Relaxed structures from a DFT study of Rh(C2H4)2Cp adsorbed on Rh(111) precovered with 12.7 H per nm²

They can include metastable forms and reference structures, such as a clean host or a free molecule. Learned potentials proposed many of the starting structures, and made any amorphous part.

A slab (C9H33Rh101), relaxed in rev-vdW-DF2 with the first 50 atoms held:
143
Lattice="13.4753 0 0 -6.7377 11.67 0 0 0 27.5" pbc="T T F"
Rh 0 1.556 6
Rh 2.695 1.556 6
Rh 5.39 1.556 6
Rh 8.085 1.556 6
Rh 10.78 1.556 6
Rh -1.347 3.89 6
Rh 1.348 3.89 6
Rh 4.043 3.89 6
Rh 6.738 3.89 6
Rh 9.433 3.89 6
Rh -2.695 6.224 6
Rh 0 6.224 6
Rh 2.695 6.224 6
Rh 5.39 6.224 6
Rh 8.085 6.224 6
Rh -4.043 8.558 6
Rh -1.347 8.558 6
Rh 1.348 8.558 6
Rh 4.043 8.558 6
Rh 6.738 8.558 6
Rh -5.39 10.892 6
Rh -2.695 10.892 6
Rh 0 10.892 6
Rh 2.695 10.892 6
Rh 5.39 10.892 6
Rh 1.348 0.778 8.2
Rh 4.043 0.778 8.2
Rh 6.738 0.778 8.2
Rh 9.433 0.778 8.2
Rh 12.128 0.778 8.2
Rh 0 3.112 8.2
Rh 2.695 3.112 8.2
Rh 5.39 3.112 8.2
Rh 8.085 3.112 8.2
Rh 10.78 3.112 8.2
Rh -1.347 5.446 8.2
Rh 1.348 5.446 8.2
Rh 4.043 5.446 8.2
Rh 6.738 5.446 8.2
Rh 9.433 5.446 8.2
Rh -2.695 7.78 8.2
Rh 0 7.78 8.2
Rh 2.695 7.78 8.2
Rh 5.39 7.78 8.2
Rh 8.085 7.78 8.2
Rh -4.043 10.114 8.2
Rh -1.347 10.114 8.2
Rh 1.348 10.114 8.2
Rh 4.043 10.114 8.2
Rh 6.738 10.114 8.2
Rh 2.696 0.001 10.368
Rh 5.386 0.002 10.367
Rh 10.781 0.007 10.372
Rh 1.347 2.332 10.37
Rh 4.041 2.336 10.37
Rh 6.738 2.332 10.372
Rh 9.435 2.334 10.365
Rh 12.124 2.332 10.366
Rh -2.696 4.671 10.357
Rh 0.003 4.668 10.365
Rh 2.695 4.667 10.373
Rh 5.387 4.668 10.371
Rh 8.079 4.67 10.365
Rh -1.348 7.002 10.37
Rh 1.349 6.999 10.368
Rh 4.042 6.998 10.367
Rh 6.735 7.001 10.368
Rh 9.429 7.005 10.371
Rh -2.699 9.336 10.371
Rh -0.002 9.335 10.359
Rh 2.696 9.342 10.365
Rh 5.389 9.347 10.38
Rh 8.082 9.337 10.37
Rh 1.352 11.667 10.367
Rh 6.729 11.667 10.379
Rh 4.021 8.57 12.547
Rh 8.096 1.544 12.554
Rh -0.03 1.557 12.553
Rh 2.686 1.558 12.601
Rh 5.381 1.555 12.602
Rh 10.773 1.573 12.578
Rh -1.379 3.876 12.559
Rh 1.333 3.893 12.606
Rh 4.035 3.89 12.602
Rh 6.732 3.893 12.604
Rh 9.444 3.878 12.552
Rh -2.702 6.213 12.595
Rh -0.007 6.226 12.598
Rh 2.681 6.227 12.605
Rh 5.381 6.226 12.602
Rh 8.077 6.223 12.601
Rh -4.048 8.558 12.597
Rh -1.343 8.566 12.596
Rh 1.343 8.591 12.563
Rh 6.723 8.559 12.592
Rh -5.402 10.898 12.586
Rh -2.7 10.895 12.603
Rh 0.02 10.881 12.555
Rh 2.688 10.886 12.59
Rh 5.33 10.898 12.667
H 6.738 0.755 13.538
H 8.106 3.118 13.542
H 6.774 10.107 13.544
H 1.318 0.774 13.555
H 4.031 0.783 13.584
H -0.045 3.111 13.555
H 2.678 3.114 13.581
H 5.39 3.11 13.582
H -1.37 5.43 13.564
H 1.335 5.448 13.585
H 6.725 5.448 13.582
H 9.437 5.425 13.564
H 4.03 5.454 13.579
H -2.699 7.781 13.565
H 0 7.803 13.564
H 2.681 7.822 13.558
H 5.37 7.806 13.561
H 8.073 7.782 13.574
H -4.05 10.116 13.573
H -1.329 10.114 13.565
C 4.582 10.862 14.823
C 3.112 10.956 14.771
C 10.732 1.483 14.912
C 9.52 0.69 15.002
C 11.828 0.54 15.059
H 8.509 1.091 15.072
H 10.797 2.553 15.106
H 2.464 10.136 15.091
H 12.879 0.809 15.16
H 5.091 9.959 15.158
Rh 10.628 0.303 16.888
H 6.313 10.895 17.427
H 8.175 1.268 17.503
H -0.749 1.677 17.854
H 1.903 10.522 18.014
C 9.023 0.99 18.133
C 5.518 11.235 18.097
C 12.066 0.941 18.321
C 2.543 11.309 18.422
H 9.368 1.777 18.808
H 5.187 10.497 18.828
H 11.58 1.284 19.239
H 3.078 11.036 19.335

A slab (C9H33Rh101), relaxed in rev-vdW-DF2 with the first 50 atoms held:
143
Lattice="13.4753 0 0 -6.7377 11.67 0 0 0 27.5" pbc="T T F"
Rh 0 1.556 6
Rh 2.695 1.556 6
Rh 5.39 1.556 6
Rh 8.085 1.556 6
Rh 10.78 1.556 6
Rh -1.347 3.89 6
Rh 1.348 3.89 6
Rh 4.043 3.89 6
Rh 6.738 3.89 6
Rh 9.433 3.89 6
Rh -2.695 6.224 6
Rh 0 6.224 6
Rh 2.695 6.224 6
Rh 5.39 6.224 6
Rh 8.085 6.224 6
Rh -4.043 8.558 6
Rh -1.347 8.558 6
Rh 1.348 8.558 6
Rh 4.043 8.558 6
Rh 6.738 8.558 6
Rh -5.39 10.892 6
Rh -2.695 10.892 6
Rh 0 10.892 6
Rh 2.695 10.892 6
Rh 5.39 10.892 6
Rh 1.348 0.778 8.2
Rh 4.043 0.778 8.2
Rh 6.738 0.778 8.2
Rh 9.433 0.778 8.2
Rh 12.128 0.778 8.2
Rh 0 3.112 8.2
Rh 2.695 3.112 8.2
Rh 5.39 3.112 8.2
Rh 8.085 3.112 8.2
Rh 10.78 3.112 8.2
Rh -1.347 5.446 8.2
Rh 1.348 5.446 8.2
Rh 4.043 5.446 8.2
Rh 6.738 5.446 8.2
Rh 9.433 5.446 8.2
Rh -2.695 7.78 8.2
Rh 0 7.78 8.2
Rh 2.695 7.78 8.2
Rh 5.39 7.78 8.2
Rh 8.085 7.78 8.2
Rh -4.043 10.114 8.2
Rh -1.347 10.114 8.2
Rh 1.348 10.114 8.2
Rh 4.043 10.114 8.2
Rh 6.738 10.114 8.2
Rh 2.698 0.004 10.365
Rh 5.388 0.003 10.369
Rh 1.343 2.335 10.371
Rh 4.042 2.337 10.371
Rh 6.733 2.337 10.368
Rh 9.436 2.331 10.364
Rh 12.12 2.331 10.367
Rh -2.697 4.671 10.36
Rh 0.001 4.67 10.367
Rh 2.695 4.669 10.37
Rh 5.387 4.669 10.372
Rh 8.08 4.669 10.369
Rh -4.044 7.003 10.371
Rh -1.348 7.005 10.371
Rh 1.346 7.001 10.367
Rh 4.039 7.004 10.369
Rh 6.736 6.999 10.366
Rh -5.389 9.335 10.359
Rh -2.695 9.338 10.371
Rh 0.001 9.338 10.369
Rh 2.694 9.346 10.378
Rh 5.388 9.341 10.367
Rh 1.356 11.666 10.378
Rh 4.046 11.666 10.373
Rh 6.734 11.668 10.366
Rh 8.091 1.569 12.546
Rh -0.032 1.552 12.554
Rh 2.683 1.559 12.603
Rh 5.38 1.563 12.601
Rh 10.76 1.566 12.59
Rh -1.384 3.879 12.558
Rh 1.335 3.898 12.601
Rh 4.032 3.896 12.602
Rh 6.73 3.901 12.605
Rh 9.447 3.878 12.561
Rh -2.707 6.216 12.597
Rh -0.012 6.227 12.601
Rh 2.685 6.231 12.6
Rh 5.383 6.235 12.606
Rh 8.073 6.229 12.602
Rh -4.065 8.569 12.596
Rh -1.36 8.563 12.597
Rh 1.343 8.566 12.586
Rh 4.042 8.583 12.551
Rh 6.725 8.592 12.56
Rh -5.424 10.887 12.556
Rh -2.709 10.899 12.601
Rh -0.009 10.905 12.591
Rh 5.391 10.89 12.58
Rh 2.712 10.941 12.662
H 1.325 0.759 13.543
H -0.037 3.125 13.538
H 1.302 10.087 13.542
H 4.029 0.787 13.581
H 6.751 0.783 13.56
H 2.672 3.114 13.581
H 5.383 3.119 13.581
H 8.11 3.104 13.557
H -1.375 5.432 13.566
H 9.432 5.432 13.566
H 1.334 5.453 13.581
H 4.031 5.46 13.58
H 6.723 5.455 13.587
H -2.712 7.784 13.566
H -0.015 7.787 13.571
H 2.688 7.806 13.555
H 5.392 7.821 13.556
H 8.063 7.808 13.567
H -4.083 10.12 13.566
H -1.36 10.124 13.573
C 10.605 1.168 14.771
C 3.05 11.613 14.821
C 5.326 10.974 14.915
C 11.985 0.75 15.005
H -0.637 1.424 15.077
H 10.219 2.139 15.088
H 6.22 10.381 15.112
C 3.962 10.497 15.059
H 3.668 9.453 15.161
H 2.011 11.623 15.151
Rh 4.347 11.66 16.887
H 2.204 10.096 17.418
H -0.341 1.646 17.509
H 4.488 9.164 17.875
H 10.801 2.443 17.993
C 12.467 1.052 18.138
C 2.887 10.622 18.09
C 4.173 10.106 18.331
C 11.163 1.5 18.411
H 12.973 0.368 18.822
H 2.403 11.283 18.811
H 10.653 1.178 19.322
H 4.703 10.366 19.252

A slab (C9H33Rh101), relaxed in rev-vdW-DF2 with the first 50 atoms held:
143
Lattice="13.4753 0 0 -6.7377 11.67 0 0 0 27.5" pbc="T T F"
Rh 0 1.556 6
Rh 2.695 1.556 6
Rh 5.39 1.556 6
Rh 8.085 1.556 6
Rh 10.78 1.556 6
Rh -1.347 3.89 6
Rh 1.348 3.89 6
Rh 4.043 3.89 6
Rh 6.738 3.89 6
Rh 9.433 3.89 6
Rh -2.695 6.224 6
Rh 0 6.224 6
Rh 2.695 6.224 6
Rh 5.39 6.224 6
Rh 8.085 6.224 6
Rh -4.043 8.558 6
Rh -1.347 8.558 6
Rh 1.348 8.558 6
Rh 4.043 8.558 6
Rh 6.738 8.558 6
Rh -5.39 10.892 6
Rh -2.695 10.892 6
Rh 0 10.892 6
Rh 2.695 10.892 6
Rh 5.39 10.892 6
Rh 1.348 0.778 8.2
Rh 4.043 0.778 8.2
Rh 6.738 0.778 8.2
Rh 9.433 0.778 8.2
Rh 12.128 0.778 8.2
Rh 0 3.112 8.2
Rh 2.695 3.112 8.2
Rh 5.39 3.112 8.2
Rh 8.085 3.112 8.2
Rh 10.78 3.112 8.2
Rh -1.347 5.446 8.2
Rh 1.348 5.446 8.2
Rh 4.043 5.446 8.2
Rh 6.738 5.446 8.2
Rh 9.433 5.446 8.2
Rh -2.695 7.78 8.2
Rh 0 7.78 8.2
Rh 2.695 7.78 8.2
Rh 5.39 7.78 8.2
Rh 8.085 7.78 8.2
Rh -4.043 10.114 8.2
Rh -1.347 10.114 8.2
Rh 1.348 10.114 8.2
Rh 4.043 10.114 8.2
Rh 6.738 10.114 8.2
Rh 2.69 0.003 10.369
Rh 5.388 0.002 10.365
Rh 8.085 0.003 10.36
Rh 10.782 0.001 10.368
Rh 1.348 2.332 10.364
Rh 4.041 2.337 10.373
Rh 6.736 2.337 10.372
Rh 9.432 2.337 10.37
Rh 12.126 2.333 10.363
Rh 0 4.668 10.36
Rh 2.697 4.667 10.366
Rh 5.39 4.668 10.374
Rh 8.083 4.669 10.373
Rh 10.776 4.667 10.367
Rh -1.351 7.002 10.36
Rh 1.349 7.007 10.371
Rh 4.045 7.002 10.361
Rh 6.737 7.003 10.374
Rh 9.429 7.002 10.372
Rh -2.699 9.337 10.364
Rh 0.005 9.333 10.363
Rh 2.693 9.334 10.37
Rh 5.392 9.338 10.368
Rh 8.082 9.337 10.373
Rh -6.738 11.668 10.372
Rh -1.329 8.585 12.539
Rh -0.017 10.862 12.543
Rh 2.669 10.88 12.549
Rh 5.378 1.546 12.601
Rh 8.078 1.547 12.595
Rh -0.009 1.592 12.57
Rh 2.675 1.567 12.603
Rh 10.785 1.568 12.599
Rh -1.327 3.882 12.568
Rh 1.313 3.885 12.574
Rh 4.027 3.899 12.606
Rh 6.728 3.893 12.6
Rh 9.428 3.897 12.601
Rh -2.689 6.232 12.598
Rh -0.002 6.24 12.552
Rh 5.366 6.237 12.602
Rh 8.078 6.23 12.598
Rh 2.678 6.258 12.561
Rh -4.036 8.573 12.604
Rh 1.325 8.569 12.614
Rh 4.002 8.554 12.56
Rh 6.727 8.566 12.602
Rh -5.397 10.899 12.608
Rh -2.681 10.885 12.566
Rh 5.381 10.896 12.608
H 6.733 0.783 13.548
H 1.335 5.472 13.542
H -2.7 7.774 13.547
H 1.329 0.804 13.572
H 4.046 0.762 13.569
H 9.418 0.773 13.551
H 12.121 0.799 13.572
H 2.662 3.118 13.574
H 5.373 3.112 13.574
H 8.077 3.108 13.572
H 10.791 3.117 13.568
H -1.337 5.453 13.55
H 4.017 5.478 13.571
H 6.722 5.456 13.572
H 9.43 5.459 13.575
H 5.351 7.786 13.567
H 8.079 7.79 13.573
H -4.021 10.12 13.578
H 4.002 10.102 13.553
H 6.726 10.121 13.586
C 1.304 8.608 14.945
H 2.286 8.126 14.973
H 1.833 10.797 15.213
H -0.096 6.862 15.286
C 0.066 7.938 15.314
C 1.083 10.01 15.273
C -0.931 8.92 15.594
C -0.306 10.198 15.577
H -1.978 8.724 15.812
H -0.794 11.15 15.77
Rh 0.728 8.963 17.188
H 0.592 6.321 17.717
H 3.13 10.034 17.769
H 1.131 11.549 17.854
C 0.829 7.172 18.36
C 2.276 9.786 18.404
C 1.158 10.641 18.46
H -1.247 7.781 18.615
H 1.776 7.089 18.896
C -0.203 7.992 18.856
H 2.511 9.142 19.255
H 0.514 10.663 19.34
H -0.056 8.556 19.781

A slab (C9H33Rh101), relaxed in rev-vdW-DF2 with the first 50 atoms held:
143
Lattice="13.4753 0 0 -6.7377 11.67 0 0 0 27.5" pbc="T T F"
Rh 0 1.556 6
Rh 2.695 1.556 6
Rh 5.39 1.556 6
Rh 8.085 1.556 6
Rh 10.78 1.556 6
Rh -1.347 3.89 6
Rh 1.348 3.89 6
Rh 4.043 3.89 6
Rh 6.738 3.89 6
Rh 9.433 3.89 6
Rh -2.695 6.224 6
Rh 0 6.224 6
Rh 2.695 6.224 6
Rh 5.39 6.224 6
Rh 8.085 6.224 6
Rh -4.043 8.558 6
Rh -1.347 8.558 6
Rh 1.348 8.558 6
Rh 4.043 8.558 6
Rh 6.738 8.558 6
Rh -5.39 10.892 6
Rh -2.695 10.892 6
Rh 0 10.892 6
Rh 2.695 10.892 6
Rh 5.39 10.892 6
Rh 1.348 0.778 8.2
Rh 4.043 0.778 8.2
Rh 6.738 0.778 8.2
Rh 9.433 0.778 8.2
Rh 12.128 0.778 8.2
Rh 0 3.112 8.2
Rh 2.695 3.112 8.2
Rh 5.39 3.112 8.2
Rh 8.085 3.112 8.2
Rh 10.78 3.112 8.2
Rh -1.347 5.446 8.2
Rh 1.348 5.446 8.2
Rh 4.043 5.446 8.2
Rh 6.738 5.446 8.2
Rh 9.433 5.446 8.2
Rh -2.695 7.78 8.2
Rh 0 7.78 8.2
Rh 2.695 7.78 8.2
Rh 5.39 7.78 8.2
Rh 8.085 7.78 8.2
Rh -4.043 10.114 8.2
Rh -1.347 10.114 8.2
Rh 1.348 10.114 8.2
Rh 4.043 10.114 8.2
Rh 6.738 10.114 8.2
Rh 8.082 0.002 10.35
Rh 0.001 0.002 10.375
Rh 2.689 0.004 10.369
Rh 5.386 0.002 10.364
Rh 10.784 0.002 10.361
Rh -1.344 2.336 10.37
Rh 1.346 2.334 10.376
Rh 4.039 2.337 10.373
Rh 6.733 2.338 10.369
Rh 9.434 2.34 10.36
Rh -2.696 4.667 10.37
Rh 0 4.666 10.37
Rh 2.694 4.665 10.37
Rh 5.389 4.668 10.373
Rh 8.083 4.67 10.373
Rh -1.349 7 10.36
Rh 1.348 7.005 10.371
Rh 4.045 7 10.363
Rh 6.737 7.003 10.373
Rh 9.429 7.003 10.372
Rh -2.698 9.337 10.365
Rh 0.004 9.332 10.36
Rh 2.693 9.331 10.368
Rh 5.392 9.338 10.368
Rh 8.082 9.337 10.372
Rh -1.328 8.589 12.539
Rh -0.003 10.87 12.536
Rh 2.665 10.91 12.525
Rh 5.387 1.546 12.604
Rh 8.106 1.53 12.561
Rh 10.744 1.543 12.57
Rh -0.014 1.562 12.605
Rh 2.691 1.557 12.607
Rh -1.356 3.893 12.602
Rh 1.34 3.9 12.607
Rh 4.034 3.896 12.603
Rh 6.729 3.89 12.601
Rh 9.423 3.88 12.597
Rh -2.691 6.236 12.595
Rh 5.369 6.238 12.603
Rh 8.077 6.229 12.597
Rh -0.003 6.257 12.555
Rh 2.679 6.263 12.56
Rh -4.038 8.572 12.604
Rh 1.329 8.574 12.614
Rh 3.999 8.557 12.562
Rh 6.724 8.566 12.602
Rh -5.397 10.896 12.604
Rh -2.678 10.884 12.566
Rh 5.363 10.901 12.607
H 6.76 0.785 13.533
H -2.701 7.781 13.548
H 3.994 10.115 13.546
H 1.333 0.782 13.581
H 4.06 0.757 13.577
H 12.089 0.777 13.574
H -0.01 3.124 13.584
H 2.685 3.12 13.582
H 5.379 3.112 13.577
H 8.086 3.089 13.562
H 10.756 3.102 13.569
H -1.355 5.469 13.56
H 1.344 5.491 13.554
H 4.019 5.479 13.567
H 6.726 5.451 13.572
H 9.43 5.453 13.564
H 5.349 7.79 13.567
H 8.079 7.79 13.572
H -4.02 10.116 13.575
H 6.72 10.122 13.576
C 1.318 8.638 14.933
H 2.272 8.102 14.966
H 1.962 10.799 15.192
H -0.174 6.969 15.279
C 0.045 8.036 15.302
C 1.173 10.05 15.262
C -0.896 9.07 15.591
C -0.203 10.313 15.569
H -1.952 8.93 15.81
H -0.64 11.29 15.763
Rh 0.767 9.027 17.179
H 0.401 6.41 17.731
H 3.254 9.887 17.743
H 1.397 11.574 17.819
C 0.717 7.243 18.364
C 2.383 9.722 18.384
C 1.346 10.673 18.434
H -1.296 8.034 18.626
H 1.656 7.08 18.896
C -0.236 8.155 18.859
H 2.564 9.068 19.24
H 0.708 10.759 19.315
H -0.034 8.71 19.778

A slab (C9H33Rh101), relaxed in rev-vdW-DF2 with the first 50 atoms held:
143
Lattice="13.4753 0 0 -6.7377 11.67 0 0 0 27.5" pbc="T T F"
Rh 0 1.556 6
Rh 2.695 1.556 6
Rh 5.39 1.556 6
Rh 8.085 1.556 6
Rh 10.78 1.556 6
Rh -1.347 3.89 6
Rh 1.348 3.89 6
Rh 4.043 3.89 6
Rh 6.738 3.89 6
Rh 9.433 3.89 6
Rh -2.695 6.224 6
Rh 0 6.224 6
Rh 2.695 6.224 6
Rh 5.39 6.224 6
Rh 8.085 6.224 6
Rh -4.043 8.558 6
Rh -1.347 8.558 6
Rh 1.348 8.558 6
Rh 4.043 8.558 6
Rh 6.738 8.558 6
Rh -5.39 10.892 6
Rh -2.695 10.892 6
Rh 0 10.892 6
Rh 2.695 10.892 6
Rh 5.39 10.892 6
Rh 1.348 0.778 8.2
Rh 4.043 0.778 8.2
Rh 6.738 0.778 8.2
Rh 9.433 0.778 8.2
Rh 12.128 0.778 8.2
Rh 0 3.112 8.2
Rh 2.695 3.112 8.2
Rh 5.39 3.112 8.2
Rh 8.085 3.112 8.2
Rh 10.78 3.112 8.2
Rh -1.347 5.446 8.2
Rh 1.348 5.446 8.2
Rh 4.043 5.446 8.2
Rh 6.738 5.446 8.2
Rh 9.433 5.446 8.2
Rh -2.695 7.78 8.2
Rh 0 7.78 8.2
Rh 2.695 7.78 8.2
Rh 5.39 7.78 8.2
Rh 8.085 7.78 8.2
Rh -4.043 10.114 8.2
Rh -1.347 10.114 8.2
Rh 1.348 10.114 8.2
Rh 4.043 10.114 8.2
Rh 6.738 10.114 8.2
Rh 0.005 0 10.364
Rh 2.696 0.001 10.374
Rh 5.386 0.003 10.372
Rh 8.081 0.002 10.362
Rh -1.345 2.336 10.352
Rh 1.352 2.335 10.372
Rh 4.041 2.334 10.376
Rh 6.732 2.336 10.373
Rh 9.428 2.336 10.36
Rh 0.004 4.67 10.362
Rh 2.696 4.667 10.377
Rh 5.388 4.666 10.373
Rh 8.08 4.67 10.371
Rh 10.776 4.673 10.353
Rh -1.349 7.007 10.363
Rh 1.349 7 10.367
Rh 4.041 6.998 10.366
Rh 6.738 7 10.366
Rh 9.429 7.005 10.371
Rh -5.388 9.337 10.372
Rh -2.698 9.339 10.374
Rh -0.003 9.337 10.362
Rh 2.693 9.335 10.363
Rh 5.391 9.334 10.363
Rh 4.042 11.668 10.359
Rh 10.801 1.572 12.536
Rh -1.385 3.895 12.54
Rh -0.055 1.552 12.569
Rh 2.678 1.563 12.605
Rh 5.385 1.557 12.608
Rh 8.099 1.557 12.592
Rh 1.318 3.9 12.605
Rh 4.035 3.896 12.607
Rh 6.734 3.896 12.604
Rh 9.464 3.882 12.564
Rh -2.674 6.197 12.562
Rh -0.031 6.212 12.568
Rh 2.691 6.24 12.608
Rh 8.071 6.233 12.607
Rh 5.382 6.259 12.572
Rh 6.701 8.549 12.575
Rh -4.052 8.559 12.603
Rh -1.343 8.552 12.598
Rh 1.344 8.593 12.57
Rh 4.051 8.558 12.567
Rh -5.412 10.901 12.604
Rh -2.702 10.896 12.603
Rh 0.023 10.881 12.563
Rh 2.676 10.892 12.578
Rh 5.377 10.913 12.564
H 4.036 10.113 13.544
H 1.301 0.785 13.567
H 4.029 0.781 13.582
H 6.754 0.762 13.56
H 9.447 0.783 13.553
H -0.057 3.117 13.555
H 2.672 3.124 13.576
H 5.39 3.112 13.584
H 8.104 3.122 13.551
H 1.316 5.449 13.57
H 9.462 5.426 13.553
H 4.035 5.474 13.573
H 6.727 5.468 13.574
H -2.687 7.761 13.556
H -0.013 7.781 13.559
H 2.702 7.807 13.562
H 8.057 7.782 13.575
H -4.049 10.117 13.576
H -1.331 10.111 13.562
H 6.707 10.12 13.559
H 1.348 9.963 15.066
H 11.519 1.256 15.248
H 5.289 11.189 15.561
H 8.075 1.762 15.736
H 9.767 2.477 15.754
H 3.739 8.969 15.854
C 11.608 0.441 15.976
C 1.751 9.979 16.079
C 9.008 1.899 16.29
C 3.007 9.454 16.497
Rh 9.744 0.003 16.933
C 1.13 10.559 17.23
H 0.157 11.046 17.246
C 11.719 0.72 17.354
H 11.717 1.757 17.698
C 9.012 1.86 17.703
C 3.123 9.625 17.919
H 12.238 0.025 18.019
H 8.081 1.677 18.244
H 9.762 2.413 18.271
C 1.961 10.295 18.379
H 3.965 9.308 18.529
H 1.743 10.572 19.407
